Relaxed point defects in Ga2N2Mg (P63/mmc)

Each is one defect in a periodic cell, named by the atoms that it adds and removes. Nearby atoms may have rearranged, and its site needn't be the most stable one. Unless it was free, the lattice is the bulk crystal's, which may come from another functional.

One interstitial H atom (Ga32HMg16N32, net moment 0.9 μB), relaxed in r2SCAN with the lattice free:
81
Lattice="3.0818 5.3378 0 3.0818 -5.3378 0 0 0 -28.2532" pbc="T T T"
Ga 1.557 -2.681 -27.03
Ga 0.017 -0.012 -27.033
Ga 3.098 -0.012 -27.033
Ga 1.557 2.656 -27.033
N 3.1 -3.571 -26.091
N 1.557 -0.9 -26.091
N 4.639 -0.902 -26.09
N 3.097 1.766 -26.091
Mg 3.1 -1.79 -24.73
Mg 1.557 0.878 -24.727
Mg 4.639 0.876 -24.73
Mg 3.097 3.547 -24.73
N 1.557 -2.681 -23.401
N 0.015 -0.013 -23.358
N 3.1 -0.013 -23.358
N 1.557 2.659 -23.358
Ga 3.095 -3.569 -22.43
Ga 1.557 -0.906 -22.43
Ga 4.639 -0.902 -22.418
Ga 3.102 1.769 -22.43
H 1.557 0.878 -21.193
Ga 3.095 -3.569 -19.956
Ga 1.557 -0.906 -19.956
Ga 4.639 -0.902 -19.969
Ga 3.102 1.769 -19.956
N 1.557 -2.681 -18.985
N 0.015 -0.013 -19.028
N 3.1 -0.013 -19.028
N 1.557 2.659 -19.028
Mg 3.1 -1.79 -17.657
Mg 1.557 0.878 -17.659
Mg 4.639 0.876 -17.657
Mg 3.097 3.547 -17.657
N 3.1 -3.571 -16.295
N 1.557 -0.9 -16.295
N 4.639 -0.902 -16.296
N 3.097 1.766 -16.295
Ga 1.557 -2.681 -15.356
Ga 0.017 -0.012 -15.353
Ga 3.098 -0.012 -15.353
Ga 1.557 2.656 -15.353
Ga 1.557 -2.681 -12.899
Ga 0.016 -0.012 -12.898
Ga 3.098 -0.012 -12.898
Ga 1.557 2.657 -12.898
N 3.098 -1.791 -11.957
N 1.557 0.878 -11.957
N 4.639 0.878 -11.957
N 3.098 3.546 -11.957
Mg 3.098 -3.57 -10.595
Mg 1.557 -0.902 -10.595
Mg 4.639 -0.902 -10.595
Mg 3.098 1.767 -10.595
N 1.557 -2.681 -9.233
N 0.016 -0.012 -9.233
N 3.098 -0.012 -9.233
N 1.557 2.657 -9.233
Ga 3.098 -1.791 -8.293
Ga 1.557 0.878 -8.293
Ga 4.639 0.878 -8.293
Ga 3.098 3.547 -8.293
Ga 3.098 -1.791 -5.84
Ga 1.557 0.878 -5.84
Ga 4.639 0.878 -5.84
Ga 3.098 3.547 -5.84
N 1.557 -2.681 -4.9
N 0.016 -0.012 -4.9
N 3.098 -0.012 -4.9
N 1.557 2.657 -4.9
Mg 3.098 -3.57 -3.538
Mg 1.557 -0.902 -3.538
Mg 4.639 -0.902 -3.538
Mg 3.098 1.767 -3.538
N 3.098 -1.791 -2.176
N 1.557 0.878 -2.176
N 4.639 0.878 -2.176
N 3.098 3.546 -2.176
Ga 1.557 -2.681 -1.234
Ga 0.016 -0.012 -1.235
Ga 3.098 -0.012 -1.235
Ga 1.557 2.657 -1.235
